Relaxed surfaces of Au3Ti4W8 (I4mm)

Miller indices refer to the conventional cell with roughly a = 3.2 Å, c = 47.4 Å. A slab's termination, or an adsorbate's site, needn't be the most stable one. Unless it was free, the lattice is the bulk crystal's, which may come from another functional.

A (001) slab (Au3Ti4W8), relaxed in RPBE with the first 8 atoms held:
15
Lattice="3.2267 0 0 0 3.2267 0 0 0 36.9233" pbc="T T F"
Au 0 0 5.994
Ti 1.613 1.613 7.641
W 0 0 9.239
W 1.613 1.613 10.776
W 0 0 12.405
W 1.613 1.613 13.948
W 0 0 15.575
W 1.613 1.613 17.121
Ti 0 0 18.674
Au 1.613 1.613 20.367
Ti 0 0 22.048
W 1.613 1.613 23.618
W 0 0 25.142
Ti 1.613 1.613 26.779
Au 0 0 28.421

A (001) slab with H added as an adsorbate (Au12HTi16W32), relaxed in RPBE with the first 28 atoms held:
61
Lattice="6.4534 0 0 0 6.4534 0 0 0 36.9233" pbc="T T F"
Au 0 0 5.982
Au 3.227 0 5.982
Au 0 3.227 5.982
Au 3.227 3.227 5.982
Ti 1.613 1.613 7.626
Ti 4.84 1.613 7.626
Ti 1.613 4.84 7.626
Ti 4.84 4.84 7.626
W 0 0 9.263
W 3.227 0 9.263
W 0 3.227 9.263
W 3.227 3.227 9.263
W 1.613 1.613 10.785
W 4.84 1.613 10.785
W 1.613 4.84 10.785
W 4.84 4.84 10.785
Ti 0 0 12.358
Ti 3.227 0 12.358
Ti 0 3.227 12.358
Ti 3.227 3.227 12.358
Au 1.613 1.613 14.054
Au 4.84 1.613 14.054
Au 1.613 4.84 14.054
Au 4.84 4.84 14.054
Ti 0 0 15.747
Ti 3.227 0 15.747
Ti 0 3.227 15.747
Ti 3.227 3.227 15.747
W 1.614 1.613 17.306
W 4.84 1.613 17.306
W 1.613 4.84 17.306
W 4.84 4.84 17.306
W 0 0 18.85
W 3.227 0 18.851
W 0 3.227 18.85
W 3.227 3.227 18.851
W 1.614 1.613 20.481
W 4.839 1.613 20.481
W 1.614 4.84 20.479
W 4.84 4.84 20.479
W 0 0.001 22.021
W 3.227 0.001 22.021
W 0 3.226 22.021
W 3.227 3.226 22.021
W 1.612 4.84 23.644
W 4.842 4.84 23.644
W 1.612 1.613 23.657
W 4.841 1.613 23.657
W 0 0.01 25.183
W 3.227 0.004 25.188
W 0 3.217 25.183
W 3.227 3.222 25.188
Ti 1.59 4.84 26.743
Ti 4.864 4.84 26.743
Ti 1.643 1.613 26.833
Ti 4.811 1.613 26.833
Au 0 3.247 28.41
Au 0 6.433 28.41
Au 3.227 3.428 28.456
Au 3.227 6.252 28.456
H 3.227 1.613 28.689

A (001) slab with H added as an adsorbate (Au12HTi16W32), relaxed in RPBE with the first 32 atoms held:
61
Lattice="6.4534 0 0 0 6.4534 0 0 0 36.9233" pbc="T T F"
Au 0 0 5.994
Au 3.227 0 5.994
Au 0 3.227 5.994
Au 3.227 3.227 5.994
Ti 1.613 1.613 7.641
Ti 4.84 1.613 7.641
Ti 1.613 4.84 7.641
Ti 4.84 4.84 7.641
W 0 0 9.239
W 3.227 0 9.239
W 0 3.227 9.239
W 3.227 3.227 9.239
W 1.613 1.613 10.776
W 4.84 1.613 10.776
W 1.613 4.84 10.776
W 4.84 4.84 10.776
W 0 0 12.405
W 3.227 0 12.405
W 0 3.227 12.405
W 3.227 3.227 12.405
W 1.613 1.613 13.948
W 4.84 1.613 13.948
W 1.613 4.84 13.948
W 4.84 4.84 13.948
W 0 0 15.575
W 3.227 0 15.575
W 0 3.227 15.575
W 3.227 3.227 15.575
W 1.613 1.613 17.121
W 4.84 1.613 17.121
W 1.613 4.84 17.121
W 4.84 4.84 17.121
Ti 3.227 0 18.683
Ti 6.453 0 18.683
Ti 0.001 3.227 18.683
Ti 3.226 3.227 18.683
Au 1.613 1.608 20.366
Au 4.84 1.614 20.367
Au 1.613 4.846 20.366
Au 4.84 4.839 20.367
Ti 0 0 22.049
Ti 3.227 0 22.049
Ti 0.002 3.227 22.046
Ti 3.225 3.227 22.046
W 1.613 1.614 23.626
W 4.84 1.615 23.616
W 1.613 4.84 23.626
W 4.84 4.838 23.616
W 0.005 0 25.146
W 3.222 0 25.146
W 0.01 3.227 25.139
W 3.217 3.227 25.139
Ti 4.84 1.64 26.731
Ti 4.84 4.813 26.731
Ti 1.613 1.587 26.821
Ti 1.613 4.867 26.821
Au 3.249 3.227 28.411
Au 6.431 3.227 28.411
Au 3.435 0 28.452
Au 6.246 0 28.452
H 1.613 0 28.636

A (001) slab with H added as an adsorbate (Au12HTi16W32), relaxed in RPBE with the first 28 atoms held:
61
Lattice="6.4534 0 0 0 6.4534 0 0 0 36.9233" pbc="T T F"
Au 0 0 5.982
Au 3.227 0 5.982
Au 0 3.227 5.982
Au 3.227 3.227 5.982
Ti 1.613 1.613 7.626
Ti 4.84 1.613 7.626
Ti 1.613 4.84 7.626
Ti 4.84 4.84 7.626
W 0 0 9.263
W 3.227 0 9.263
W 0 3.227 9.263
W 3.227 3.227 9.263
W 1.613 1.613 10.785
W 4.84 1.613 10.785
W 1.613 4.84 10.785
W 4.84 4.84 10.785
Ti 0 0 12.358
Ti 3.227 0 12.358
Ti 0 3.227 12.358
Ti 3.227 3.227 12.358
Au 1.613 1.613 14.054
Au 4.84 1.613 14.054
Au 1.613 4.84 14.054
Au 4.84 4.84 14.054
Ti 0 0 15.747
Ti 3.227 0 15.747
Ti 0 3.227 15.747
Ti 3.227 3.227 15.747
W 1.613 1.613 17.306
W 4.84 1.613 17.306
W 1.613 4.84 17.306
W 4.84 4.84 17.306
W 3.227 0 18.85
W 0 3.227 18.85
W 0 0 18.851
W 3.227 3.227 18.85
W 1.613 1.613 20.48
W 4.84 1.613 20.48
W 1.613 4.84 20.48
W 4.84 4.84 20.48
W 0 0 22.023
W 3.227 0 22.02
W 0 3.226 22.02
W 3.227 3.226 22.017
W 1.612 1.611 23.651
W 4.842 1.611 23.65
W 1.611 4.842 23.65
W 4.842 4.842 23.65
W 0 0 25.216
W 3.227 0 25.181
W 0.001 3.226 25.181
W 3.227 3.227 25.177
Ti 1.63 1.629 26.787
Ti 4.826 1.628 26.785
Ti 1.629 4.825 26.786
Ti 4.827 4.826 26.785
Au 0.006 0.003 28.375
Au 3.235 0.001 28.409
Au -0.001 3.229 28.408
Au 3.231 3.228 28.439
H 0.047 0.018 30.005
